Relaxed structures from a DFT study of the Ir adatom on fcc Ir(311)

They can include metastable forms and reference structures, such as a clean host or a free molecule. Learned potentials proposed many of the starting structures, and made any amorphous part.

The clean face (Ir9), relaxed in r2SCAN with the first 4 atoms held:
9
Lattice="2.7188 0 0 1.3594 4.5086 0 0 0 24" pbc="T T F"
Ir 2.719 1.639 6.5
Ir 1.359 3.689 7.659
Ir 1.359 1.23 8.819
Ir 2.719 3.279 9.978
Ir 2.719 0.825 11.118
Ir 1.359 2.877 12.273
Ir 1.359 0.448 13.409
Ir 2.719 2.44 14.672
Ir 1.359 4.457 15.579

A slab (Ir72), relaxed in r2SCAN with the first 32 atoms held:
72
Lattice="5.4376 9.0173 0 -5.4376 9.0173 0 0 0 24" pbc="T T F"
Ir 0 1.639 6.5
Ir -1.359 6.148 6.5
Ir 1.359 6.148 6.5
Ir -2.719 10.657 6.5
Ir 0 10.657 6.5
Ir 2.719 10.657 6.5
Ir -1.359 15.165 6.5
Ir 1.359 15.165 6.5
Ir -1.359 3.689 7.659
Ir 1.359 3.689 7.659
Ir -2.719 8.198 7.659
Ir 0 8.197 7.659
Ir 2.719 8.197 7.659
Ir -1.359 12.706 7.659
Ir 1.359 12.706 7.659
Ir 0 17.215 7.659
Ir -2.719 5.738 8.819
Ir 0 5.738 8.819
Ir 2.719 5.738 8.819
Ir -4.078 10.247 8.819
Ir -1.359 10.247 8.819
Ir 1.359 10.247 8.819
Ir 4.078 10.247 8.819
Ir 0 14.755 8.819
Ir 0 3.279 9.978
Ir -4.078 7.788 9.978
Ir -1.359 7.788 9.978
Ir 1.359 7.788 9.978
Ir 4.078 7.788 9.978
Ir -2.719 12.296 9.978
Ir 0 12.296 9.978
Ir 2.719 12.296 9.978
Ir 0 0.824 11.116
Ir -1.359 5.333 11.116
Ir 1.359 5.333 11.116
Ir -2.719 9.842 11.116
Ir 0 9.842 11.116
Ir 2.719 9.842 11.116
Ir -1.359 14.35 11.116
Ir 1.359 14.35 11.116
Ir -1.359 2.877 12.27
Ir 1.359 2.877 12.27
Ir -2.719 7.386 12.27
Ir 0 7.386 12.27
Ir 2.719 7.386 12.27
Ir -1.359 11.895 12.27
Ir 1.359 11.895 12.27
Ir 0 16.403 12.27
Ir -2.719 4.959 13.406
Ir 0 4.959 13.406
Ir 2.719 4.959 13.406
Ir -4.078 9.468 13.406
Ir -1.359 9.468 13.406
Ir 1.359 9.468 13.406
Ir 4.078 9.468 13.406
Ir 0 13.977 13.406
Ir 0 2.443 14.667
Ir -4.078 6.952 14.667
Ir -1.359 6.952 14.667
Ir 1.359 6.952 14.667
Ir 4.078 6.952 14.667
Ir -2.719 11.461 14.667
Ir 0 11.461 14.667
Ir 2.719 11.461 14.667
Ir -1.359 4.459 15.577
Ir 1.359 4.459 15.577
Ir -2.719 8.967 15.577
Ir 0 8.967 15.577
Ir 2.719 8.967 15.577
Ir -1.359 13.476 15.577
Ir 1.359 13.476 15.577
Ir 0 17.985 15.577

A slab (Ir73), relaxed in r2SCAN with the first 32 atoms held:
73
Lattice="5.4376 9.0173 0 -5.4376 9.0173 0 0 0 24" pbc="T T F"
Ir 0 1.639 6.5
Ir -1.359 6.148 6.5
Ir 1.359 6.148 6.5
Ir -2.719 10.657 6.5
Ir 0 10.657 6.5
Ir 2.719 10.657 6.5
Ir -1.359 15.165 6.5
Ir 1.359 15.165 6.5
Ir -1.359 3.689 7.659
Ir 1.359 3.689 7.659
Ir -2.719 8.198 7.659
Ir 0 8.197 7.659
Ir 2.719 8.197 7.659
Ir -1.359 12.706 7.659
Ir 1.359 12.706 7.659
Ir 0 17.215 7.659
Ir -2.719 5.738 8.819
Ir 0 5.738 8.819
Ir 2.719 5.738 8.819
Ir -4.078 10.247 8.819
Ir -1.359 10.247 8.819
Ir 1.359 10.247 8.819
Ir 4.078 10.247 8.819
Ir 0 14.755 8.819
Ir 0 3.279 9.978
Ir -4.078 7.788 9.978
Ir -1.359 7.788 9.978
Ir 1.359 7.788 9.978
Ir 4.078 7.788 9.978
Ir -2.719 12.296 9.978
Ir 0 12.296 9.978
Ir 2.719 12.296 9.978
Ir 0.001 0.824 11.118
Ir -1.362 5.334 11.12
Ir 1.359 5.336 11.119
Ir -2.72 9.841 11.118
Ir 0.002 9.845 11.113
Ir 2.716 9.845 11.113
Ir -1.356 14.351 11.12
Ir 1.359 14.351 11.115
Ir -1.36 2.875 12.275
Ir 1.36 2.881 12.26
Ir -2.717 7.391 12.273
Ir 0.002 7.381 12.284
Ir 2.716 7.381 12.284
Ir -1.359 11.892 12.275
Ir 1.359 11.903 12.261
Ir -0.001 16.408 12.273
Ir -0.002 4.939 13.417
Ir 2.721 4.939 13.417
Ir -2.72 4.975 13.417
Ir -4.078 9.453 13.393
Ir -1.354 9.459 13.41
Ir 1.36 9.477 13.41
Ir 4.073 9.459 13.41
Ir 0.002 13.992 13.418
Ir -0.057 2.457 14.642
Ir -2.661 11.474 14.643
Ir 1.359 6.926 14.666
Ir -4.078 6.973 14.661
Ir -1.364 6.963 14.677
Ir 4.083 6.962 14.678
Ir 0.014 11.475 14.652
Ir 2.705 11.475 14.652
Ir 1.36 4.427 15.625
Ir -1.384 4.488 15.603
Ir -2.703 9.002 15.628
Ir 0.015 8.962 15.583
Ir 2.704 8.963 15.583
Ir 5.422 9.001 15.628
Ir -1.334 13.506 15.603
Ir 1.36 13.492 15.584
Ir -4.078 10.962 16.665

A slab (Ir73), relaxed in r2SCAN with the first 32 atoms held:
73
Lattice="5.4376 9.0173 0 -5.4376 9.0173 0 0 0 24" pbc="T T F"
Ir 0 1.639 6.5
Ir -1.359 6.148 6.5
Ir 1.359 6.148 6.5
Ir -2.719 10.657 6.5
Ir 0 10.657 6.5
Ir 2.719 10.657 6.5
Ir -1.359 15.165 6.5
Ir 1.359 15.165 6.5
Ir -1.359 3.689 7.659
Ir 1.359 3.689 7.659
Ir -2.719 8.198 7.659
Ir 0 8.197 7.659
Ir 2.719 8.197 7.659
Ir -1.359 12.706 7.659
Ir 1.359 12.706 7.659
Ir 0 17.215 7.659
Ir -2.719 5.738 8.819
Ir 0 5.738 8.819
Ir 2.719 5.738 8.819
Ir -4.078 10.247 8.819
Ir -1.359 10.247 8.819
Ir 1.359 10.247 8.819
Ir 4.078 10.247 8.819
Ir 0 14.755 8.819
Ir 0 3.279 9.978
Ir -4.078 7.788 9.978
Ir -1.359 7.788 9.978
Ir 1.359 7.788 9.978
Ir 4.078 7.788 9.978
Ir -2.719 12.296 9.978
Ir 0 12.296 9.978
Ir 2.719 12.296 9.978
Ir -0.005 0.825 11.114
Ir -1.365 5.338 11.113
Ir 1.36 5.328 11.126
Ir -2.719 9.838 11.114
Ir 0.005 9.842 11.114
Ir 2.719 9.84 11.112
Ir -1.361 14.345 11.126
Ir 1.365 14.356 11.113
Ir -1.36 2.886 12.263
Ir 1.349 2.887 12.254
Ir -2.719 7.386 12.271
Ir -0.003 7.385 12.278
Ir 2.719 7.381 12.284
Ir -1.349 11.904 12.255
Ir 1.36 11.904 12.263
Ir 0.002 16.403 12.278
Ir -2.719 4.972 13.425
Ir -0.001 4.971 13.437
Ir 2.718 4.961 13.44
Ir -4.091 9.453 13.405
Ir -1.346 9.453 13.405
Ir 1.364 9.463 13.418
Ir 4.074 9.463 13.418
Ir 0 13.987 13.437
Ir -2.719 11.452 14.463
Ir -0.05 2.451 14.619
Ir 0.05 11.468 14.619
Ir 1.352 6.939 14.668
Ir 4.086 6.939 14.667
Ir -4.067 6.99 14.679
Ir -1.371 6.99 14.678
Ir 2.719 11.468 14.667
Ir -1.365 4.468 15.597
Ir 0.015 8.983 15.601
Ir 2.719 8.962 15.594
Ir 1.364 13.486 15.596
Ir -0.015 18 15.601
Ir 1.358 4.401 15.67
Ir -2.719 9.093 15.652
Ir -1.358 13.419 15.67
Ir -2.717 11.61 16.878

A slab (Ir73), relaxed in r2SCAN with the first 32 atoms held:
73
Lattice="5.4376 9.0173 0 -5.4376 9.0173 0 0 0 24" pbc="T T F"
Ir 0 1.639 6.5
Ir -1.359 6.148 6.5
Ir 1.359 6.148 6.5
Ir -2.719 10.657 6.5
Ir 0 10.657 6.5
Ir 2.719 10.657 6.5
Ir -1.359 15.165 6.5
Ir 1.359 15.165 6.5
Ir -1.359 3.689 7.659
Ir 1.359 3.689 7.659
Ir -2.719 8.198 7.659
Ir 0 8.197 7.659
Ir 2.719 8.197 7.659
Ir -1.359 12.706 7.659
Ir 1.359 12.706 7.659
Ir 0 17.215 7.659
Ir -2.719 5.738 8.819
Ir 0 5.738 8.819
Ir 2.719 5.738 8.819
Ir -4.078 10.247 8.819
Ir -1.359 10.247 8.819
Ir 1.359 10.247 8.819
Ir 4.078 10.247 8.819
Ir 0 14.755 8.819
Ir 0 3.279 9.978
Ir -4.078 7.788 9.978
Ir -1.359 7.788 9.978
Ir 1.359 7.788 9.978
Ir 4.078 7.788 9.978
Ir -2.719 12.296 9.978
Ir 0 12.296 9.978
Ir 2.719 12.296 9.978
Ir 0 0.821 11.114
Ir -1.359 5.328 11.126
Ir 1.358 5.328 11.126
Ir -2.714 9.842 11.114
Ir 0 9.84 11.112
Ir 2.714 9.842 11.114
Ir -1.354 14.356 11.113
Ir 1.354 14.356 11.113
Ir -1.37 2.887 12.255
Ir 1.369 2.887 12.255
Ir -2.722 7.385 12.278
Ir 0 7.381 12.284
Ir 2.721 7.385 12.278
Ir -1.359 11.903 12.263
Ir 1.359 11.903 12.263
Ir 0 16.403 12.271
Ir -2.72 4.97 13.437
Ir -0.001 4.961 13.44
Ir 2.719 4.97 13.437
Ir -4.065 9.453 13.405
Ir -1.356 9.463 13.418
Ir 1.355 9.463 13.418
Ir 4.064 9.452 13.405
Ir 0 13.989 13.425
Ir -0.001 2.434 14.464
Ir -2.67 11.468 14.619
Ir 2.668 11.468 14.62
Ir -1.367 6.939 14.667
Ir 1.367 6.939 14.667
Ir -4.09 6.99 14.678
Ir 4.089 6.99 14.678
Ir -0.001 11.467 14.667
Ir -2.705 8.983 15.601
Ir 0 8.962 15.594
Ir 2.704 8.983 15.601
Ir -1.355 13.485 15.597
Ir 1.354 13.485 15.596
Ir -0.001 0.076 15.652
Ir -1.361 4.4 15.67
Ir 1.361 4.4 15.671
Ir 0 2.594 16.879

The clean face (Ir11), relaxed in r2SCAN with the first 6 atoms held:
11
Lattice="2.7188 0 0 1.3594 4.5086 0 0 0 27" pbc="T T F"
Ir 1.359 2.049 6.5
Ir 2.719 4.099 7.659
Ir 2.719 1.639 8.819
Ir 1.359 3.689 9.978
Ir 1.359 1.23 11.137
Ir 2.719 3.279 12.296
Ir 2.719 0.821 13.467
Ir 1.359 2.867 14.616
Ir 1.359 0.437 15.738
Ir 2.719 2.426 17.023
Ir 1.359 4.448 17.912

A slab (Ir165), relaxed in r2SCAN with the first 90 atoms held:
165
Lattice="-6.797 13.5259 0 -13.5941 0 0 0 0 27" pbc="T T F"
Ir -12.235 2.049 6.5
Ir -9.516 2.049 6.5
Ir -6.797 2.049 6.5
Ir -4.078 2.049 6.5
Ir -1.359 2.049 6.5
Ir -16.313 6.558 6.5
Ir -13.594 6.558 6.5
Ir -10.875 6.558 6.5
Ir -8.156 6.558 6.5
Ir -5.438 6.558 6.5
Ir -17.672 11.067 6.5
Ir -14.954 11.067 6.5
Ir -12.235 11.067 6.5
Ir -9.516 11.067 6.5
Ir -6.797 11.067 6.5
Ir -13.594 4.099 7.659
Ir -10.875 4.099 7.659
Ir -8.156 4.099 7.659
Ir -5.438 4.099 7.659
Ir -2.719 4.099 7.659
Ir -17.672 8.607 7.659
Ir -14.954 8.607 7.659
Ir -12.235 8.607 7.659
Ir -9.516 8.607 7.659
Ir -6.797 8.607 7.659
Ir -19.032 13.116 7.659
Ir -16.313 13.116 7.659
Ir -13.594 13.116 7.659
Ir -10.875 13.116 7.659
Ir -8.156 13.116 7.659
Ir -13.594 1.639 8.819
Ir -10.875 1.639 8.819
Ir -8.156 1.639 8.819
Ir -5.438 1.639 8.819
Ir -2.719 1.639 8.819
Ir -14.954 6.148 8.819
Ir -12.235 6.148 8.819
Ir -9.516 6.148 8.819
Ir -6.797 6.148 8.819
Ir -4.078 6.148 8.819
Ir -16.313 10.657 8.819
Ir -13.594 10.657 8.819
Ir -10.875 10.657 8.819
Ir -8.156 10.657 8.819
Ir -5.438 10.657 8.819
Ir -14.954 3.689 9.978
Ir -12.235 3.689 9.978
Ir -9.516 3.689 9.978
Ir -6.797 3.689 9.978
Ir -4.078 3.689 9.978
Ir -16.313 8.197 9.978
Ir -13.594 8.197 9.978
Ir -10.875 8.197 9.978
Ir -8.156 8.197 9.978
Ir -5.438 8.197 9.978
Ir -17.672 12.706 9.978
Ir -14.954 12.706 9.978
Ir -12.235 12.706 9.978
Ir -9.516 12.706 9.978
Ir -6.797 12.706 9.978
Ir -12.235 1.23 11.137
Ir -9.516 1.23 11.137
Ir -6.797 1.23 11.137
Ir -4.078 1.23 11.137
Ir -1.359 1.23 11.137
Ir -16.313 5.738 11.137
Ir -13.594 5.738 11.137
Ir -10.875 5.738 11.137
Ir -8.156 5.738 11.137
Ir -5.438 5.738 11.137
Ir -17.672 10.247 11.137
Ir -14.954 10.247 11.137
Ir -12.235 10.247 11.137
Ir -9.516 10.247 11.137
Ir -6.797 10.247 11.137
Ir -13.594 3.279 12.296
Ir -10.875 3.279 12.296
Ir -8.156 3.279 12.296
Ir -5.438 3.279 12.296
Ir -2.719 3.279 12.296
Ir -14.954 7.788 12.296
Ir -12.235 7.788 12.296
Ir -9.516 7.788 12.296
Ir -6.797 7.788 12.296
Ir -4.078 7.788 12.296
Ir -19.032 12.296 12.296
Ir -16.313 12.296 12.296
Ir -13.594 12.296 12.296
Ir -10.875 12.296 12.296
Ir -8.156 12.296 12.296
Ir -13.594 0.822 13.468
Ir -10.875 0.822 13.468
Ir -8.156 0.822 13.468
Ir -5.438 0.822 13.468
Ir -2.719 0.822 13.468
Ir -14.954 5.33 13.468
Ir -12.235 5.33 13.468
Ir -9.516 5.33 13.468
Ir -6.797 5.33 13.468
Ir -4.078 5.33 13.468
Ir -16.313 9.839 13.468
Ir -13.594 9.839 13.468
Ir -10.875 9.839 13.468
Ir -8.156 9.839 13.468
Ir -5.438 9.839 13.468
Ir -14.954 2.868 14.617
Ir -12.235 2.868 14.617
Ir -9.516 2.868 14.617
Ir -6.797 2.868 14.617
Ir -4.078 2.868 14.617
Ir -16.313 7.376 14.617
Ir -13.594 7.376 14.617
Ir -10.875 7.376 14.617
Ir -8.156 7.376 14.617
Ir -5.438 7.376 14.617
Ir -17.672 11.885 14.617
Ir -14.954 11.885 14.617
Ir -12.235 11.885 14.617
Ir -9.516 11.885 14.617
Ir -6.797 11.885 14.617
Ir -12.235 0.44 15.741
Ir -9.516 0.44 15.741
Ir -6.797 0.44 15.741
Ir -4.078 0.44 15.741
Ir -1.359 0.44 15.741
Ir -13.594 4.949 15.741
Ir -10.875 4.949 15.741
Ir -8.156 4.949 15.741
Ir -5.438 4.949 15.741
Ir -2.719 4.949 15.741
Ir -17.672 9.457 15.741
Ir -14.954 9.457 15.741
Ir -12.235 9.457 15.741
Ir -9.516 9.457 15.741
Ir -6.797 9.457 15.741
Ir -13.594 2.431 17.027
Ir -10.875 2.431 17.027
Ir -8.156 2.431 17.027
Ir -5.438 2.431 17.027
Ir -2.719 2.431 17.027
Ir -14.954 6.939 17.027
Ir -12.235 6.939 17.027
Ir -9.516 6.939 17.027
Ir -6.797 6.939 17.027
Ir -4.078 6.939 17.027
Ir -19.032 11.448 17.027
Ir -16.313 11.448 17.027
Ir -13.594 11.448 17.027
Ir -10.875 11.448 17.027
Ir -8.156 11.448 17.027
Ir -14.954 4.454 17.917
Ir -12.235 4.454 17.917
Ir -9.516 4.454 17.917
Ir -6.797 4.454 17.917
Ir -4.078 4.454 17.917
Ir -16.313 8.962 17.917
Ir -13.594 8.962 17.917
Ir -10.875 8.962 17.917
Ir -8.156 8.962 17.917
Ir -5.438 8.962 17.917
Ir -17.672 13.471 17.917
Ir -14.954 13.471 17.917
Ir -12.235 13.471 17.917
Ir -9.516 13.471 17.917
Ir -6.797 13.471 17.917

A slab (Ir166), relaxed in r2SCAN with the first 90 atoms held:
166
Lattice="-6.797 13.5259 0 -13.5941 0 0 0 0 27" pbc="T T F"
Ir -12.235 2.049 6.5
Ir -9.516 2.049 6.5
Ir -6.797 2.049 6.5
Ir -4.078 2.049 6.5
Ir -1.359 2.049 6.5
Ir -16.313 6.558 6.5
Ir -13.594 6.558 6.5
Ir -10.875 6.558 6.5
Ir -8.156 6.558 6.5
Ir -5.438 6.558 6.5
Ir -17.672 11.067 6.5
Ir -14.954 11.067 6.5
Ir -12.235 11.067 6.5
Ir -9.516 11.067 6.5
Ir -6.797 11.067 6.5
Ir -13.594 4.099 7.659
Ir -10.875 4.099 7.659
Ir -8.156 4.099 7.659
Ir -5.438 4.099 7.659
Ir -2.719 4.099 7.659
Ir -17.672 8.607 7.659
Ir -14.954 8.607 7.659
Ir -12.235 8.607 7.659
Ir -9.516 8.607 7.659
Ir -6.797 8.607 7.659
Ir -19.032 13.116 7.659
Ir -16.313 13.116 7.659
Ir -13.594 13.116 7.659
Ir -10.875 13.116 7.659
Ir -8.156 13.116 7.659
Ir -13.594 1.639 8.819
Ir -10.875 1.639 8.819
Ir -8.156 1.639 8.819
Ir -5.438 1.639 8.819
Ir -2.719 1.639 8.819
Ir -14.954 6.148 8.819
Ir -12.235 6.148 8.819
Ir -9.516 6.148 8.819
Ir -6.797 6.148 8.819
Ir -4.078 6.148 8.819
Ir -16.313 10.657 8.819
Ir -13.594 10.657 8.819
Ir -10.875 10.657 8.819
Ir -8.156 10.657 8.819
Ir -5.438 10.657 8.819
Ir -14.954 3.689 9.978
Ir -12.235 3.689 9.978
Ir -9.516 3.689 9.978
Ir -6.797 3.689 9.978
Ir -4.078 3.689 9.978
Ir -16.313 8.197 9.978
Ir -13.594 8.197 9.978
Ir -10.875 8.197 9.978
Ir -8.156 8.197 9.978
Ir -5.438 8.197 9.978
Ir -17.672 12.706 9.978
Ir -14.954 12.706 9.978
Ir -12.235 12.706 9.978
Ir -9.516 12.706 9.978
Ir -6.797 12.706 9.978
Ir -12.235 1.23 11.137
Ir -9.516 1.23 11.137
Ir -6.797 1.23 11.137
Ir -4.078 1.23 11.137
Ir -1.359 1.23 11.137
Ir -16.313 5.738 11.137
Ir -13.594 5.738 11.137
Ir -10.875 5.738 11.137
Ir -8.156 5.738 11.137
Ir -5.438 5.738 11.137
Ir -17.672 10.247 11.137
Ir -14.954 10.247 11.137
Ir -12.235 10.247 11.137
Ir -9.516 10.247 11.137
Ir -6.797 10.247 11.137
Ir -13.594 3.279 12.296
Ir -10.875 3.279 12.296
Ir -8.156 3.279 12.296
Ir -5.438 3.279 12.296
Ir -2.719 3.279 12.296
Ir -14.954 7.788 12.296
Ir -12.235 7.788 12.296
Ir -9.516 7.788 12.296
Ir -6.797 7.788 12.296
Ir -4.078 7.788 12.296
Ir -19.032 12.296 12.296
Ir -16.313 12.296 12.296
Ir -13.594 12.296 12.296
Ir -10.875 12.296 12.296
Ir -8.156 12.296 12.296
Ir -13.595 0.82 13.469
Ir -10.875 0.819 13.469
Ir -8.155 0.824 13.466
Ir -5.438 0.823 13.466
Ir -2.72 0.824 13.466
Ir -14.956 5.328 13.469
Ir -12.235 5.334 13.473
Ir -9.513 5.328 13.469
Ir -6.797 5.332 13.467
Ir -4.079 5.332 13.467
Ir -16.311 9.841 13.472
Ir -13.593 9.84 13.468
Ir -10.876 9.84 13.468
Ir -8.158 9.841 13.472
Ir -5.438 9.84 13.47
Ir -14.952 2.863 14.621
Ir -12.235 2.868 14.604
Ir -9.517 2.863 14.621
Ir -6.795 2.871 14.611
Ir -4.081 2.871 14.611
Ir -16.313 7.377 14.615
Ir -13.593 7.369 14.625
Ir -10.877 7.369 14.625
Ir -8.156 7.377 14.615
Ir -5.438 7.38 14.617
Ir -17.671 11.889 14.619
Ir -14.954 11.887 14.622
Ir -12.235 11.886 14.619
Ir -9.515 11.887 14.622
Ir -6.798 11.889 14.619
Ir -12.235 0.426 15.727
Ir -9.513 0.435 15.744
Ir -6.793 0.444 15.742
Ir -4.082 0.444 15.742
Ir -1.362 0.435 15.745
Ir -8.155 4.949 15.747
Ir -2.721 4.949 15.747
Ir -5.438 4.955 15.737
Ir -14.953 9.448 15.741
Ir -9.517 9.448 15.741
Ir -17.673 9.468 15.747
Ir -12.235 9.456 15.745
Ir -6.796 9.468 15.747
Ir -13.595 4.933 15.751
Ir -10.874 4.932 15.751
Ir -13.654 2.45 16.994
Ir -10.816 2.449 16.994
Ir -8.146 2.442 17.014
Ir -5.438 2.432 17.031
Ir -2.73 2.442 17.013
Ir -14.953 6.941 17.03
Ir -12.235 6.916 17.021
Ir -9.516 6.941 17.03
Ir -6.797 6.944 17.026
Ir -4.079 6.944 17.026
Ir -13.597 11.443 17.027
Ir -10.872 11.443 17.027
Ir -19.032 11.464 17.012
Ir -16.316 11.454 17.034
Ir -8.153 11.454 17.034
Ir -14.982 4.485 17.941
Ir -9.487 4.485 17.941
Ir -6.788 4.461 17.918
Ir -4.087 4.461 17.918
Ir -16.311 8.964 17.92
Ir -13.591 8.956 17.919
Ir -10.878 8.956 17.919
Ir -8.159 8.964 17.92
Ir -5.438 8.963 17.918
Ir -14.947 13.47 17.922
Ir -12.235 13.465 17.915
Ir -9.522 13.47 17.922
Ir -12.235 4.424 17.966
Ir -17.663 13.497 17.966
Ir -6.806 13.497 17.966
Ir -12.235 1.94 19.007

A slab (Ir166), relaxed in r2SCAN with the first 90 atoms held:
166
Lattice="-6.797 13.5259 0 -13.5941 0 0 0 0 27" pbc="T T F"
Ir -12.235 2.049 6.5
Ir -9.516 2.049 6.5
Ir -6.797 2.049 6.5
Ir -4.078 2.049 6.5
Ir -1.359 2.049 6.5
Ir -16.313 6.558 6.5
Ir -13.594 6.558 6.5
Ir -10.875 6.558 6.5
Ir -8.156 6.558 6.5
Ir -5.438 6.558 6.5
Ir -17.672 11.067 6.5
Ir -14.954 11.067 6.5
Ir -12.235 11.067 6.5
Ir -9.516 11.067 6.5
Ir -6.797 11.067 6.5
Ir -13.594 4.099 7.659
Ir -10.875 4.099 7.659
Ir -8.156 4.099 7.659
Ir -5.438 4.099 7.659
Ir -2.719 4.099 7.659
Ir -17.672 8.607 7.659
Ir -14.954 8.607 7.659
Ir -12.235 8.607 7.659
Ir -9.516 8.607 7.659
Ir -6.797 8.607 7.659
Ir -19.032 13.116 7.659
Ir -16.313 13.116 7.659
Ir -13.594 13.116 7.659
Ir -10.875 13.116 7.659
Ir -8.156 13.116 7.659
Ir -13.594 1.639 8.819
Ir -10.875 1.639 8.819
Ir -8.156 1.639 8.819
Ir -5.438 1.639 8.819
Ir -2.719 1.639 8.819
Ir -14.954 6.148 8.819
Ir -12.235 6.148 8.819
Ir -9.516 6.148 8.819
Ir -6.797 6.148 8.819
Ir -4.078 6.148 8.819
Ir -16.313 10.657 8.819
Ir -13.594 10.657 8.819
Ir -10.875 10.657 8.819
Ir -8.156 10.657 8.819
Ir -5.438 10.657 8.819
Ir -14.954 3.689 9.978
Ir -12.235 3.689 9.978
Ir -9.516 3.689 9.978
Ir -6.797 3.689 9.978
Ir -4.078 3.689 9.978
Ir -16.313 8.197 9.978
Ir -13.594 8.197 9.978
Ir -10.875 8.197 9.978
Ir -8.156 8.197 9.978
Ir -5.438 8.197 9.978
Ir -17.672 12.706 9.978
Ir -14.954 12.706 9.978
Ir -12.235 12.706 9.978
Ir -9.516 12.706 9.978
Ir -6.797 12.706 9.978
Ir -12.235 1.23 11.137
Ir -9.516 1.23 11.137
Ir -6.797 1.23 11.137
Ir -4.078 1.23 11.137
Ir -1.359 1.23 11.137
Ir -16.313 5.738 11.137
Ir -13.594 5.738 11.137
Ir -10.875 5.738 11.137
Ir -8.156 5.738 11.137
Ir -5.438 5.738 11.137
Ir -17.672 10.247 11.137
Ir -14.954 10.247 11.137
Ir -12.235 10.247 11.137
Ir -9.516 10.247 11.137
Ir -6.797 10.247 11.137
Ir -13.594 3.279 12.296
Ir -10.875 3.279 12.296
Ir -8.156 3.279 12.296
Ir -5.438 3.279 12.296
Ir -2.719 3.279 12.296
Ir -14.954 7.788 12.296
Ir -12.235 7.788 12.296
Ir -9.516 7.788 12.296
Ir -6.797 7.788 12.296
Ir -4.078 7.788 12.296
Ir -19.032 12.296 12.296
Ir -16.313 12.296 12.296
Ir -13.594 12.296 12.296
Ir -10.875 12.296 12.296
Ir -8.156 12.296 12.296
Ir -13.597 0.821 13.463
Ir -10.875 0.814 13.461
Ir -8.153 0.821 13.463
Ir -5.434 0.82 13.464
Ir -2.723 0.82 13.464
Ir -14.96 5.336 13.462
Ir -12.238 5.328 13.478
Ir -9.513 5.328 13.478
Ir -6.791 5.336 13.462
Ir -4.078 5.332 13.472
Ir -16.311 9.841 13.473
Ir -13.591 9.835 13.469
Ir -10.875 9.837 13.47
Ir -8.16 9.835 13.469
Ir -5.44 9.841 13.473
Ir -14.953 2.874 14.607
Ir -12.243 2.871 14.594
Ir -9.507 2.871 14.593
Ir -6.798 2.874 14.607
Ir -4.078 2.87 14.617
Ir -16.314 7.381 14.618
Ir -13.599 7.375 14.624
Ir -10.875 7.37 14.629
Ir -8.152 7.375 14.624
Ir -5.437 7.381 14.618
Ir -17.672 11.883 14.617
Ir -14.954 11.888 14.62
Ir -12.235 11.883 14.621
Ir -9.515 11.883 14.621
Ir -6.797 11.888 14.62
Ir -12.246 0.423 15.735
Ir -9.505 0.423 15.735
Ir -6.794 0.439 15.741
Ir -4.078 0.44 15.742
Ir -1.363 0.439 15.741
Ir -5.443 4.952 15.744
Ir -2.714 4.952 15.744
Ir -13.591 4.944 15.764
Ir -10.876 4.945 15.767
Ir -8.16 4.944 15.764
Ir -17.672 9.47 15.754
Ir -14.959 9.468 15.752
Ir -12.237 9.451 15.752
Ir -9.513 9.451 15.752
Ir -6.792 9.468 15.752
Ir -10.875 2.425 16.804
Ir -13.643 2.434 16.98
Ir -8.108 2.434 16.98
Ir -5.429 2.433 17.027
Ir -2.728 2.433 17.027
Ir -14.953 6.941 17.031
Ir -12.24 6.919 17.02
Ir -9.511 6.919 17.021
Ir -6.798 6.941 17.031
Ir -4.078 6.942 17.031
Ir -10.875 11.442 17.034
Ir -19.02 11.488 17.032
Ir -16.325 11.488 17.031
Ir -13.597 11.451 17.028
Ir -8.154 11.451 17.029
Ir -14.962 4.455 17.928
Ir -6.79 4.455 17.928
Ir -4.079 4.46 17.917
Ir -16.316 8.966 17.924
Ir -13.593 8.957 17.923
Ir -10.875 8.954 17.925
Ir -8.158 8.957 17.923
Ir -5.435 8.967 17.924
Ir -14.942 13.49 17.935
Ir -12.232 13.47 17.92
Ir -9.519 13.47 17.92
Ir -6.809 13.49 17.935
Ir -10.875 0.065 17.987
Ir -12.227 4.397 18.001
Ir -9.524 4.397 18.001
Ir -10.877 2.567 19.215
